Relaxed structures from a DFT study of interstitial Fe at the Lomer edge dislocation in Si (Fd-3m)

They can include metastable forms and reference structures, such as a clean host or a free molecule. Learned potentials proposed many of the starting structures, and made any amorphous part.

The defect in the dipole's cell (FeSi560, charge +1, net moment 3 μB), relaxed in r2SCAN:
561
Lattice="19.118 -19.3038 -1.9265 19.1181 19.3038 1.9234 0 0 15.3992" pbc="T T T"
Si 19.196 -17.249 -0.001
Si 21.213 -15.865 -0.002
Si 17.387 -15.84 -0.001
Si 15.897 -11.677 0.001
Si 19.63 -11.738 -0.001
Si 23.469 -11.731 -0.002
Si 12.132 -11.534 0.022
Si 25.448 -10.366 -0.002
Si 14.061 -10.279 0.004
Si 17.786 -10.315 0
Si 21.552 -10.343 -0.002
Si 8.271 -6.468 0.001
Si 12.112 -6.469 -0.001
Si 15.824 -6.306 0
Si 19.528 -6.192 -0.002
Si 23.395 -6.164 -0.002
Si 27.349 -6.033 -0.002
Si 31.274 -6.034 -0.002
Si 10.191 -5.234 -0.001
Si 6.488 -5.019 0
Si 13.896 -5.02 -0.001
Si 17.576 -4.813 -0.001
Si 21.392 -4.805 -0.002
Si 25.287 -4.737 -0.002
Si 33.335 -4.739 -0.002
Si 29.311 -4.571 -0.002
Si 9 -1.242 -0.001
Si 11.382 -1.242 0
Si 5.409 -0.763 0
Si 14.972 -0.763 -0.001
Si 1.539 -0.708 0
Si 18.842 -0.71 -0.001
Si 22.711 -0.671 -0.001
Si 35.905 -0.667 -0.003
Si 31.97 -0.553 -0.003
Si 26.643 -0.545 -0.003
Si 18.85 -18.592 1.924
Si 17.58 -14.484 1.924
Si 21.395 -14.494 1.923
Si 19.532 -13.105 1.923
Si 23.395 -13.133 1.923
Si 15.828 -12.99 1.925
Si 10.19 -9.011 1.923
Si 14.052 -9 1.93
Si 17.783 -8.98 1.925
Si 21.551 -8.952 1.923
Si 25.448 -8.931 1.923
Si 29.311 -8.924 1.923
Si 8.261 -7.743 1.925
Si 12.123 -7.745 1.923
Si 15.896 -7.615 1.926
Si 19.627 -7.559 1.924
Si 23.469 -7.566 1.923
Si 27.374 -7.48 1.923
Si 10.191 -3.99 1.925
Si 6.581 -3.719 1.925
Si 13.802 -3.719 1.924
Si 17.384 -3.458 1.924
Si 21.21 -3.436 1.923
Si 25.159 -3.34 1.923
Si 33.464 -3.342 1.923
Si 29.313 -3.109 1.922
Si 8.502 -2.475 1.924
Si 11.88 -2.475 1.925
Si 4.984 -2.096 1.925
Si 15.398 -2.096 1.924
Si 19.194 -2.052 1.924
Si 23.052 -2.021 1.924
Si 35.568 -2.019 1.923
Si 27.057 -1.893 1.921
Si 31.567 -1.897 1.924
Si 7.937 1.897 1.925
Si 12.445 1.897 1.924
Si 3.936 2.023 1.925
Si 16.446 2.022 1.924
Si 20.303 2.054 1.924
Si 24.097 2.086 1.924
Si 34.517 2.099 1.923
Si 30.99 2.48 1.915
Si 10.191 3.113 1.925
Si 6.042 3.345 1.924
Si 14.34 3.344 1.925
Si 18.287 3.439 1.925
Si 22.115 3.459 1.928
Si 25.68 3.721 1.945
Si 32.918 3.724 1.928
Si 29.313 4.013 1.896
Si 8.256 7.486 1.924
Si 12.128 7.485 1.924
Si 16.033 7.571 1.925
Si 19.875 7.564 1.925
Si 23.606 7.639 1.94
Si 27.375 7.739 1.925
Si 10.192 8.929 1.924
Si 14.054 8.937 1.924
Si 17.951 8.958 1.924
Si 21.712 8.994 1.926
Si 25.456 9.014 1.92
Si 29.305 9.013 1.919
Si 23.679 12.997 1.924
Si 16.11 13.138 1.924
Si 19.973 13.111 1.924
Si 18.109 14.5 1.924
Si 21.925 14.49 1.924
Si 27.606 2.435 1.951
Si 19.2 -17.248 3.849
Si 21.216 -15.865 3.848
Si 17.392 -15.84 3.849
Si 15.894 -11.677 3.849
Si 19.628 -11.738 3.848
Si 23.468 -11.731 3.848
Si 12.121 -11.557 3.849
Si 25.448 -10.366 3.848
Si 14.048 -10.294 3.847
Si 17.783 -10.316 3.849
Si 21.551 -10.343 3.848
Si 12.111 -6.47 3.848
Si 19.528 -6.192 3.849
Si 23.395 -6.164 3.848
Si 27.349 -6.032 3.848
Si 31.273 -6.033 3.847
Si 10.191 -5.235 3.849
Si 6.488 -5.02 3.849
Si 13.895 -5.021 3.848
Si 17.576 -4.813 3.85
Si 21.393 -4.805 3.849
Si 25.287 -4.737 3.848
Si 33.335 -4.739 3.848
Si 29.311 -4.57 3.848
Si 9 -1.242 3.849
Si 11.382 -1.242 3.85
Si 14.972 -0.764 3.849
Si 18.844 -0.709 3.849
Si 22.714 -0.67 3.85
Si 35.906 -0.667 3.847
Si 26.658 -0.542 3.844
Si 31.968 -0.545 3.846
Si 7.544 0.547 3.85
Si 12.838 0.547 3.849
Si 16.78 0.67 3.849
Si 20.653 0.712 3.849
Si 34.1 0.767 3.849
Si 10.191 4.574 3.849
Si 6.168 4.743 3.849
Si 14.214 4.742 3.849
Si 18.107 4.809 3.849
Si 33.018 5.026 3.85
Si 29.296 5.241 3.839
Si 8.23 6.038 3.849
Si 12.153 6.037 3.849
Si 16.105 6.169 3.849
Si 19.97 6.197 3.85
Si 31.229 6.466 3.849
Si 17.953 10.349 3.85
Si 25.457 10.296 3.848
Si 14.055 10.371 3.849
Si 16.034 11.736 3.849
Si 19.874 11.746 3.85
Si 23.611 11.682 3.847
Si 12.129 11.823 3.849
Si 22.116 15.846 3.849
Si 18.291 15.869 3.849
Si 20.307 17.253 3.848
Si 10.193 -10.288 3.851
Si 8.271 -6.469 3.85
Si 15.824 -6.306 3.852
Si 5.41 -0.764 3.85
Si 1.54 -0.709 3.85
Si 3.603 0.67 3.85
Si 24.522 0.762 3.852
Si 28.144 1.231 3.883
Si 30.518 1.251 3.851
Si 21.922 4.816 3.851
Si 25.609 5.036 3.858
Si 23.672 6.311 3.852
Si 27.386 6.484 3.857
Si 21.719 10.326 3.852
Si 18.85 -18.591 5.773
Si 17.581 -14.484 5.773
Si 21.395 -14.494 5.773
Si 19.533 -13.105 5.773
Si 23.396 -13.133 5.773
Si 15.83 -12.989 5.774
Si 10.193 -9.006 5.774
Si 14.045 -9.011 5.773
Si 17.781 -8.981 5.774
Si 21.55 -8.952 5.773
Si 25.448 -8.931 5.773
Si 29.31 -8.924 5.773
Si 8.259 -7.744 5.775
Si 12.125 -7.743 5.774
Si 15.89 -7.623 5.774
Si 19.626 -7.56 5.773
Si 23.469 -7.566 5.773
Si 27.374 -7.48 5.773
Si 10.191 -3.99 5.774
Si 6.581 -3.72 5.775
Si 13.801 -3.721 5.774
Si 17.386 -3.456 5.773
Si 21.211 -3.435 5.774
Si 25.161 -3.337 5.771
Si 33.463 -3.34 5.772
Si 29.313 -3.107 5.772
Si 8.503 -2.475 5.774
Si 11.88 -2.475 5.774
Si 4.984 -2.096 5.775
Si 15.398 -2.097 5.774
Si 19.195 -2.051 5.774
Si 23.052 -2.02 5.775
Si 35.568 -2.018 5.772
Si 27.059 -1.891 5.773
Si 31.567 -1.892 5.773
Si 7.938 1.897 5.774
Si 12.445 1.897 5.774
Si 3.938 2.023 5.775
Si 16.445 2.022 5.774
Si 20.302 2.055 5.774
Si 24.097 2.099 5.774
Si 34.525 2.101 5.773
Si 27.622 2.488 5.786
Si 31.007 2.486 5.776
Si 10.191 3.113 5.774
Si 6.043 3.345 5.774
Si 14.339 3.344 5.774
Si 18.285 3.438 5.774
Si 22.111 3.461 5.775
Si 25.694 3.721 5.775
Si 32.93 3.726 5.775
Si 29.315 3.995 5.769
Si 8.256 7.486 5.774
Si 12.128 7.485 5.774
Si 16.033 7.572 5.774
Si 19.875 7.565 5.774
Si 23.608 7.627 5.775
Si 27.377 7.757 5.781
Si 10.192 8.929 5.774
Si 14.054 8.937 5.774
Si 17.951 8.958 5.774
Si 21.718 8.987 5.774
Si 25.451 9.014 5.774
Si 23.679 12.996 5.772
Si 16.109 13.138 5.774
Si 19.973 13.112 5.775
Si 18.109 14.5 5.774
Si 21.926 14.489 5.773
Si 19.2 -17.248 7.698
Si 21.216 -15.865 7.698
Si 17.393 -15.84 7.698
Si 15.894 -11.677 7.699
Si 19.628 -11.738 7.698
Si 23.468 -11.731 7.697
Si 12.122 -11.556 7.701
Si 25.448 -10.366 7.698
Si 10.193 -10.288 7.699
Si 14.048 -10.294 7.7
Si 17.784 -10.316 7.699
Si 21.551 -10.343 7.698
Si 8.271 -6.469 7.699
Si 12.111 -6.47 7.7
Si 15.824 -6.307 7.696
Si 19.528 -6.193 7.698
Si 23.396 -6.162 7.697
Si 27.349 -6.032 7.697
Si 31.273 -6.032 7.697
Si 10.191 -5.235 7.699
Si 6.488 -5.02 7.7
Si 13.895 -5.021 7.7
Si 17.576 -4.813 7.697
Si 21.392 -4.805 7.698
Si 25.289 -4.734 7.697
Si 33.334 -4.737 7.697
Si 29.311 -4.569 7.697
Si 9 -1.242 7.699
Si 11.382 -1.242 7.699
Si 5.41 -0.764 7.7
Si 14.972 -0.763 7.698
Si 1.54 -0.708 7.699
Si 18.844 -0.709 7.699
Si 22.717 -0.666 7.698
Si 35.905 -0.666 7.697
Si 26.66 -0.542 7.697
Si 31.965 -0.542 7.697
Si 7.544 0.547 7.699
Si 12.838 0.547 7.699
Si 3.603 0.67 7.7
Si 16.78 0.67 7.699
Si 20.653 0.712 7.698
Si 24.525 0.766 7.698
Si 34.099 0.768 7.697
Si 28.125 1.241 7.699
Si 30.506 1.246 7.697
Si 10.191 4.574 7.699
Si 6.169 4.743 7.699
Si 14.214 4.742 7.699
Si 18.107 4.809 7.699
Si 21.923 4.818 7.699
Si 25.604 5.027 7.698
Si 33.02 5.029 7.697
Si 29.314 5.246 7.695
Si 8.23 6.038 7.699
Si 12.153 6.037 7.699
Si 16.105 6.169 7.699
Si 19.97 6.197 7.699
Si 23.675 6.312 7.698
Si 27.389 6.472 7.698
Si 31.235 6.476 7.698
Si 17.952 10.349 7.699
Si 21.72 10.323 7.698
Si 25.452 10.299 7.698
Si 14.055 10.372 7.699
Si 16.034 11.736 7.699
Si 19.875 11.744 7.699
Si 23.608 11.685 7.698
Si 12.128 11.823 7.699
Si 22.117 15.844 7.698
Si 18.291 15.87 7.699
Si 20.308 17.252 7.698
Si 18.849 -18.592 9.623
Si 17.58 -14.484 9.622
Si 21.395 -14.495 9.623
Si 19.532 -13.105 9.623
Si 23.395 -13.133 9.622
Si 15.828 -12.99 9.623
Si 10.19 -9.012 9.626
Si 14.051 -9 9.618
Si 17.783 -8.98 9.623
Si 21.551 -8.952 9.622
Si 25.448 -8.931 9.622
Si 29.311 -8.924 9.622
Si 8.261 -7.743 9.624
Si 12.123 -7.746 9.626
Si 15.896 -7.616 9.622
Si 19.627 -7.559 9.623
Si 23.469 -7.565 9.622
Si 27.374 -7.48 9.622
Si 10.191 -3.99 9.624
Si 6.581 -3.719 9.624
Si 13.802 -3.719 9.624
Si 17.385 -3.458 9.623
Si 21.211 -3.435 9.622
Si 25.161 -3.337 9.624
Si 33.463 -3.34 9.623
Si 29.313 -3.107 9.622
Si 8.503 -2.475 9.624
Si 11.88 -2.475 9.624
Si 4.984 -2.096 9.625
Si 15.398 -2.096 9.623
Si 19.194 -2.052 9.623
Si 23.052 -2.02 9.622
Si 35.568 -2.019 9.621
Si 27.059 -1.891 9.622
Si 31.567 -1.892 9.621
Si 7.938 1.897 9.624
Si 12.445 1.897 9.624
Si 3.938 2.023 9.624
Si 16.445 2.022 9.623
Si 20.302 2.055 9.623
Si 24.097 2.099 9.623
Si 34.525 2.101 9.621
Si 27.622 2.487 9.613
Si 31.006 2.485 9.618
Si 10.191 3.113 9.624
Si 6.043 3.345 9.624
Si 14.339 3.344 9.624
Si 18.285 3.438 9.624
Si 22.111 3.461 9.622
Si 25.695 3.721 9.622
Si 32.93 3.725 9.62
Si 29.314 3.995 9.62
Si 8.256 7.486 9.624
Si 12.128 7.485 9.624
Si 16.033 7.572 9.624
Si 19.875 7.565 9.623
Si 23.608 7.627 9.621
Si 27.377 7.757 9.615
Si 10.192 8.929 9.624
Si 14.054 8.937 9.624
Si 17.951 8.958 9.624
Si 21.718 8.987 9.623
Si 25.451 9.014 9.622
Si 23.679 12.996 9.624
Si 16.109 13.139 9.624
Si 19.973 13.112 9.623
Si 18.109 14.5 9.623
Si 21.926 14.489 9.624
Si 19.196 -17.249 11.548
Si 21.214 -15.865 11.547
Si 17.388 -15.84 11.547
Si 15.896 -11.677 11.546
Si 19.63 -11.737 11.547
Si 23.469 -11.731 11.547
Si 12.13 -11.537 11.531
Si 25.448 -10.366 11.547
Si 14.06 -10.281 11.544
Si 17.786 -10.315 11.548
Si 21.552 -10.342 11.547
Si 8.271 -6.468 11.549
Si 12.112 -6.469 11.549
Si 15.824 -6.306 11.548
Si 19.528 -6.192 11.548
Si 23.394 -6.164 11.547
Si 27.349 -6.033 11.547
Si 31.273 -6.033 11.547
Si 10.191 -5.234 11.549
Si 6.488 -5.019 11.549
Si 13.896 -5.02 11.549
Si 17.576 -4.813 11.548
Si 21.393 -4.805 11.547
Si 25.287 -4.737 11.547
Si 33.335 -4.739 11.546
Si 29.311 -4.57 11.547
Si 9.001 -1.242 11.549
Si 11.382 -1.242 11.549
Si 5.41 -0.764 11.55
Si 14.972 -0.763 11.548
Si 1.54 -0.708 11.55
Si 18.844 -0.709 11.548
Si 22.714 -0.67 11.547
Si 35.906 -0.667 11.547
Si 31.967 -0.546 11.548
Si 7.544 0.547 11.549
Si 12.838 0.547 11.549
Si 3.603 0.67 11.549
Si 16.78 0.67 11.548
Si 20.653 0.711 11.547
Si 24.523 0.762 11.544
Si 34.1 0.767 11.545
Si 28.141 1.232 11.517
Si 30.517 1.25 11.542
Si 10.191 4.574 11.549
Si 6.168 4.743 11.549
Si 14.214 4.742 11.549
Si 18.107 4.808 11.548
Si 21.922 4.816 11.547
Si 25.609 5.036 11.538
Si 33.018 5.026 11.544
Si 29.297 5.242 11.548
Si 8.23 6.038 11.549
Si 12.153 6.037 11.549
Si 16.106 6.169 11.549
Si 19.971 6.197 11.548
Si 23.673 6.311 11.544
Si 27.386 6.484 11.538
Si 31.23 6.466 11.548
Si 17.953 10.349 11.548
Si 21.719 10.326 11.545
Si 25.457 10.296 11.548
Si 14.055 10.372 11.549
Si 16.034 11.736 11.549
Si 19.874 11.746 11.548
Si 23.611 11.683 11.549
Si 12.129 11.823 11.549
Si 22.116 15.846 11.548
Si 18.291 15.87 11.548
Si 20.307 17.253 11.548
Si 26.658 -0.542 11.55
Si 27.61 2.444 13.448
Si 18.848 -18.592 13.473
Si 17.59 -14.487 13.473
Si 21.398 -14.495 13.473
Si 19.538 -13.104 13.473
Si 23.397 -13.133 13.472
Si 15.846 -12.986 13.473
Si 10.191 -9.007 13.474
Si 14.049 -9.003 13.473
Si 17.782 -8.981 13.473
Si 21.55 -8.952 13.472
Si 25.448 -8.931 13.472
Si 29.311 -8.924 13.472
Si 8.259 -7.741 13.474
Si 12.124 -7.743 13.474
Si 15.894 -7.618 13.473
Si 19.627 -7.559 13.473
Si 23.469 -7.566 13.472
Si 27.374 -7.481 13.472
Si 10.191 -3.989 13.474
Si 6.581 -3.719 13.474
Si 13.802 -3.719 13.474
Si 17.385 -3.457 13.473
Si 21.211 -3.436 13.473
Si 25.159 -3.34 13.472
Si 33.464 -3.342 13.472
Si 29.313 -3.11 13.473
Si 8.503 -2.474 13.474
Si 11.88 -2.475 13.474
Si 4.984 -2.096 13.475
Si 15.398 -2.096 13.473
Si 19.194 -2.051 13.473
Si 23.052 -2.021 13.472
Si 35.568 -2.019 13.471
Si 27.056 -1.894 13.473
Si 31.567 -1.897 13.471
Si 7.937 1.897 13.474
Si 12.445 1.897 13.474
Si 3.936 2.023 13.474
Si 16.447 2.022 13.473
Si 20.304 2.054 13.473
Si 24.098 2.085 13.472
Si 34.518 2.099 13.471
Si 30.992 2.478 13.477
Si 10.191 3.113 13.474
Si 6.042 3.345 13.474
Si 14.34 3.344 13.474
Si 18.287 3.438 13.473
Si 22.116 3.459 13.47
Si 25.679 3.723 13.453
Si 32.919 3.724 13.467
Si 29.32 4.015 13.49
Si 8.256 7.486 13.474
Si 12.128 7.485 13.474
Si 16.033 7.572 13.474
Si 19.875 7.564 13.472
Si 23.606 7.639 13.457
Si 27.374 7.738 13.471
Si 10.192 8.929 13.474
Si 14.054 8.937 13.474
Si 17.951 8.959 13.474
Si 21.712 8.994 13.471
Si 25.456 9.014 13.475
Si 29.305 9.012 13.478
Si 23.678 12.997 13.472
Si 16.109 13.138 13.473
Si 19.973 13.112 13.473
Si 18.109 14.5 13.473
Si 21.925 14.49 13.473
Si 7.543 0.548 15.399
Si 12.838 0.547 15.399
Si 3.602 0.67 15.399
Si 16.78 0.67 15.398
Si 20.651 0.711 15.398
Si 24.519 0.761 15.398
Si 34.097 0.767 15.396
Si 28.14 1.214 15.398
Si 30.515 1.237 15.396
Fe 27.544 3.831 15.407
Si 10.192 4.574 15.399
Si 6.17 4.743 15.399
Si 14.216 4.742 15.399
Si 18.109 4.808 15.399
Si 21.924 4.81 15.398
Si 25.531 5.033 15.398
Si 33.049 5.01 15.397
Si 29.41 5.333 15.39
Si 8.231 6.038 15.399
Si 12.154 6.037 15.399
Si 16.107 6.17 15.399
Si 19.973 6.198 15.398
Si 23.637 6.354 15.398
Si 27.404 6.46 15.398
Si 31.336 6.532 15.401
Si 17.952 10.349 15.399
Si 21.72 10.326 15.398
Si 25.454 10.3 15.397
Si 14.055 10.372 15.399
Si 16.034 11.736 15.399
Si 19.874 11.745 15.398
Si 23.609 11.686 15.397
Si 12.129 11.823 15.398
Si 22.116 15.846 15.398
Si 18.291 15.869 15.399
Si 20.307 17.253 15.398
